Relaxed structures: P63/mmc Cr2AlC(0001) on Im-3m Mo(111)

7 cells of Cr2AlC(0001) on 3 of Mo(111), with [1-540] along [1-21]; the film is strained by +3.2% and +3.2% in the plane and −2.7% along its normal. The learned potential PET-MAD placed the film on the substrate, for up to three pairs of terminations. DFT then relaxed up to 6 Å on each side of the interface, with the rest of the substrate held and the rest of the film rigid, and the same atoms of each slab alone.

The interface (14 Al, 14 C, 28 Cr and 39 Mo atoms), relaxed in r2SCAN+rVV10:
95
Lattice="0 7.713 0 -6.6797 -3.8565 0 0 0 35.84" pbc="T T F"
Mo -4.448 -0.006 6.686
Mo -6.674 3.851 6.686
Mo -2.221 3.851 6.686
Mo -6.676 1.283 7.406
Mo -2.222 1.283 7.406
Mo -4.449 5.139 7.406
Mo -6.676 -1.289 8.13
Mo -4.45 2.567 8.13
Mo -2.223 6.424 8.13
Mo -4.45 -0.003 9.125
Mo -6.677 3.853 9.125
Mo -2.224 3.853 9.125
Mo -6.678 1.284 10.021
Mo -2.224 1.284 10.021
Mo -4.451 5.141 10.021
Mo -6.678 -1.287 10.912
Mo -4.452 2.57 10.912
Mo -2.225 6.426 10.912
Mo -4.453 0 11.867
Mo 0 0 11.867
Mo -2.227 3.857 11.867
Mo -4.456 -2.567 12.755
Mo -6.675 1.292 12.775
Mo -2.228 1.284 12.763
Mo -6.67 -1.281 13.658
Mo -2.225 -1.282 13.673
Mo -4.463 2.58 13.669
Mo -4.433 0.015 14.531
Mo -0.02 0.009 14.539
Mo -2.232 3.847 14.495
Mo -4.454 -2.564 15.483
Mo -2.232 1.27 15.493
Mo -0.004 5.165 15.536
Mo -6.623 -1.225 16.336
Mo -4.524 2.6 16.393
Mo -2.204 6.371 16.438
Mo -2.25 3.77 17.005
Mo -4.345 -0.016 17.132
Mo -0.044 0.252 17.223
Cr -4.609 -2.621 18.529
Cr -5.997 0.252 18.795
Cr -1.099 1.986 18.757
Cr -2.661 -0.429 18.861
Cr -3.806 2.32 18.85
Cr -0.097 6.427 18.892
Cr -1.929 4.605 19.071
C -6.378 -3.181 19.456
C -4.482 -0.91 19.531
C -2.545 1.244 19.865
C -5.391 1.76 19.936
C -3.56 4.005 19.873
C -0.7 3.442 20.013
C -1.601 6.218 20.114
Cr -6.01 -1.576 20.694
Cr -1.174 0.221 20.849
Cr -4.157 0.596 20.808
Cr -5.167 3.509 20.757
Cr -3.342 5.715 20.845
Cr -2.301 2.861 20.974
Cr -0.297 5.079 21.07
Al -4.817 -2.625 22.931
Al -2.861 -0.367 22.934
Al -5.671 0.042 22.938
Al -0.922 1.811 22.936
Al -3.923 2.316 22.929
Al -6.673 2.96 22.96
Al -2 4.569 22.962
Cr -6.062 -1.511 24.986
Cr -1.291 0.142 24.986
Cr -4.154 0.692 24.986
Cr -2.245 2.896 24.986
Cr -5.108 3.447 24.986
Cr -0.337 5.1 24.986
Cr -3.2 5.651 24.986
C -6.382 -3.164 26.034
C -4.473 -0.96 26.034
C -2.565 1.244 26.034
C -5.428 1.795 26.034
C -0.656 3.447 26.034
C -3.519 3.998 26.034
C -1.611 6.202 26.034
Cr -4.791 -2.613 27.052
Cr -2.882 -0.409 27.052
Cr -5.745 0.142 27.052
Cr -0.974 1.794 27.052
Cr -3.837 2.345 27.052
Cr -1.928 4.549 27.052
Cr -0.02 6.753 27.052
Al -6.065 -1.506 29.171
Al -1.294 0.147 29.171
Al -4.157 0.698 29.171
Al -2.248 2.902 29.171
Al -5.111 3.453 29.171
Al -0.34 5.105 29.171
Al -3.202 5.656 29.171

The strained slab of P63/mmc Cr2AlC(0001) alone (14 Al, 14 C and 28 Cr atoms), relaxed in r2SCAN+rVV10:
56
Lattice="0 7.713 0 -6.6797 -3.8565 0 0 0 24" pbc="T T F"
Cr -4.787 -2.581 6.851
Cr -2.878 -0.377 6.851
Cr -5.741 0.174 6.851
Cr -0.97 1.827 6.851
Cr -3.832 2.378 6.851
Cr -1.924 4.582 6.851
Cr -0.015 6.785 6.851
C -6.377 -3.132 7.811
C -4.468 -0.928 7.811
C -2.56 1.275 7.811
C -5.422 1.826 7.811
C -0.651 3.479 7.811
C -3.514 4.03 7.811
C -1.605 6.234 7.811
Cr -6.058 -1.481 8.868
Cr -1.287 0.172 8.868
Cr -4.15 0.723 8.868
Cr -2.241 2.927 8.868
Cr -5.104 3.478 8.868
Cr -0.333 5.131 8.868
Cr -3.196 5.682 8.868
Al -4.786 -2.583 10.922
Al -2.878 -0.379 10.922
Al -5.74 0.171 10.922
Al -0.969 1.824 10.922
Al -3.832 2.375 10.922
Al -1.923 4.579 10.922
Al -0.015 6.783 10.922
Cr -6.058 -1.485 12.973
Cr -1.287 0.168 12.973
Cr -4.15 0.719 12.973
Cr -2.241 2.922 12.973
Cr -5.104 3.473 12.973
Cr -0.333 5.126 12.973
Cr -3.196 5.677 12.973
C -6.378 -3.138 14.021
C -4.47 -0.934 14.021
C -2.561 1.27 14.021
C -5.424 1.821 14.021
C -0.652 3.474 14.021
C -3.515 4.025 14.021
C -1.607 6.228 14.021
Cr -4.787 -2.587 15.039
Cr -2.878 -0.383 15.039
Cr -5.741 0.168 15.039
Cr -0.97 1.821 15.039
Cr -3.833 2.372 15.039
Cr -1.924 4.575 15.039
Cr -0.016 6.779 15.039
Al -6.061 -1.479 17.158
Al -1.29 0.173 17.158
Al -4.152 0.724 17.158
Al -2.244 2.928 17.158
Al -5.107 3.479 17.158
Al -0.336 5.132 17.158
Al -3.198 5.683 17.158

The interface (14 Al, 14 C, 28 Cr and 39 Mo atoms), relaxed in r2SCAN+rVV10:
95
Lattice="0 7.713 0 -6.6797 -3.8565 0 0 0 35.84" pbc="T T F"
Mo -4.448 -0.006 6.643
Mo -6.674 3.851 6.643
Mo -2.221 3.851 6.643
Mo -6.676 1.283 7.363
Mo -2.222 1.283 7.363
Mo -4.449 5.139 7.363
Mo -6.676 -1.289 8.087
Mo -4.45 2.567 8.087
Mo -2.223 6.424 8.087
Mo -4.45 -0.003 9.082
Mo -6.677 3.853 9.082
Mo -2.224 3.853 9.082
Mo -6.678 1.284 9.978
Mo -2.224 1.284 9.978
Mo -4.451 5.141 9.978
Mo -6.678 -1.287 10.869
Mo -4.452 2.57 10.869
Mo -2.225 6.426 10.869
Mo -4.453 0 11.824
Mo 0 0 11.824
Mo -2.227 3.857 11.824
Mo -4.454 -2.569 12.729
Mo -2.228 1.287 12.732
Mo -0.001 5.144 12.7
Mo -6.679 -1.3 13.628
Mo -2.242 -1.277 13.627
Mo -4.441 2.581 13.628
Mo -4.472 0.01 14.51
Mo -6.677 3.838 14.512
Mo -2.209 3.87 14.511
Mo -6.676 1.286 15.307
Mo -4.453 -2.569 15.452
Mo -2.226 1.288 15.456
Mo -2.306 -1.202 16.372
Mo -0.027 2.461 16.377
Mo -4.341 2.601 16.376
Mo -4.708 0.056 17.059
Mo -6.599 3.615 17.057
Mo -2.048 4.056 17.05
Al -4.451 -2.559 18.344
Al -6.661 -0.286 18.994
Al -5.305 2.107 18.994
Al -1.387 5.937 18.995
Al -3.299 0.133 19.117
Al -0.658 0.963 19.119
Al -2.704 2.839 19.128
Cr -4.785 -0.903 20.997
Cr -5.704 4.049 20.997
Cr -2.856 4.634 21.002
Cr -1.901 -0.34 21.104
Cr -6.676 1.306 21.07
Cr -3.809 1.853 21.108
Cr -0.956 2.409 21.107
C -6.031 -2.01 22.055
C -3.191 -1.446 22.056
C -5.091 0.737 22.075
C -2.222 1.307 22.13
C -4.123 3.524 22.058
C -1.281 4.077 22.076
C -0.294 6.822 22.074
Cr -4.449 -2.548 23.073
Cr -6.347 -0.349 23.11
Cr -3.51 0.186 23.121
Cr -0.606 0.753 23.121
Cr -5.403 2.42 23.11
Cr -2.547 2.985 23.123
Cr -1.594 5.711 23.111
Al -4.766 -0.895 25.161
Al -1.903 -0.344 25.161
Al -6.674 1.309 25.161
Al -3.811 1.86 25.161
Al -0.949 2.411 25.161
Al -5.72 4.064 25.161
Al -2.857 4.615 25.161
Cr -4.452 -2.551 27.225
Cr -6.36 -0.348 27.225
Cr -3.497 0.203 27.225
Cr -0.634 0.754 27.225
Cr -5.406 2.407 27.225
Cr -2.543 2.958 27.225
Cr -1.589 5.713 27.225
C -6.04 -1.999 28.288
C -3.177 -1.448 28.288
C -5.086 0.756 28.288
C -2.223 1.307 28.288
C -4.132 3.511 28.288
C -1.269 4.062 28.288
C -0.315 6.816 28.288
Cr -4.767 -0.898 29.226
Cr -1.904 -0.347 29.226
Cr -6.675 1.306 29.226
Cr -3.813 1.857 29.226
Cr -0.95 2.408 29.226
Cr -5.721 4.061 29.226
Cr -2.858 4.612 29.226

The strained slab of P63/mmc Cr2AlC(0001) alone (14 Al, 14 C and 28 Cr atoms), relaxed in r2SCAN+rVV10:
56
Lattice="0 7.713 0 -6.6797 -3.8565 0 0 0 24" pbc="T T F"
Al -4.446 -2.542 6.936
Al -6.354 -0.339 6.935
Al -3.491 0.213 6.936
Al -0.628 0.763 6.935
Al -5.4 2.417 6.936
Al -2.537 2.967 6.935
Al -1.582 5.722 6.935
Cr -4.765 -0.889 8.97
Cr -1.902 -0.338 8.97
Cr -6.673 1.315 8.97
Cr -3.811 1.866 8.97
Cr -0.948 2.417 8.97
Cr -5.719 4.07 8.97
Cr -2.857 4.621 8.97
C -6.037 -1.991 10.005
C -3.174 -1.44 10.005
C -5.083 0.764 10.005
C -2.22 1.315 10.005
C -4.128 3.518 10.005
C -1.266 4.069 10.005
C -0.312 6.824 10.005
Cr -4.446 -2.542 11.037
Cr -6.355 -0.338 11.037
Cr -3.492 0.213 11.037
Cr -0.629 0.764 11.037
Cr -5.401 2.417 11.037
Cr -2.538 2.968 11.037
Cr -1.583 5.722 11.037
Al -4.764 -0.889 13.089
Al -1.901 -0.338 13.089
Al -6.672 1.315 13.089
Al -3.81 1.866 13.089
Al -0.947 2.417 13.089
Al -5.718 4.07 13.089
Al -2.855 4.621 13.089
Cr -4.45 -2.545 15.154
Cr -6.358 -0.341 15.154
Cr -3.495 0.209 15.154
Cr -0.633 0.761 15.154
Cr -5.404 2.413 15.154
Cr -2.541 2.964 15.154
Cr -1.587 5.719 15.154
C -6.038 -1.992 16.217
C -3.175 -1.442 16.217
C -5.084 0.762 16.217
C -2.221 1.313 16.217
C -4.13 3.517 16.217
C -1.267 4.068 16.217
C -0.313 6.822 16.217
Cr -4.765 -0.892 17.154
Cr -1.902 -0.341 17.154
Cr -6.673 1.312 17.154
Cr -3.811 1.863 17.154
Cr -0.948 2.414 17.154
Cr -5.719 4.067 17.154
Cr -2.856 4.618 17.154
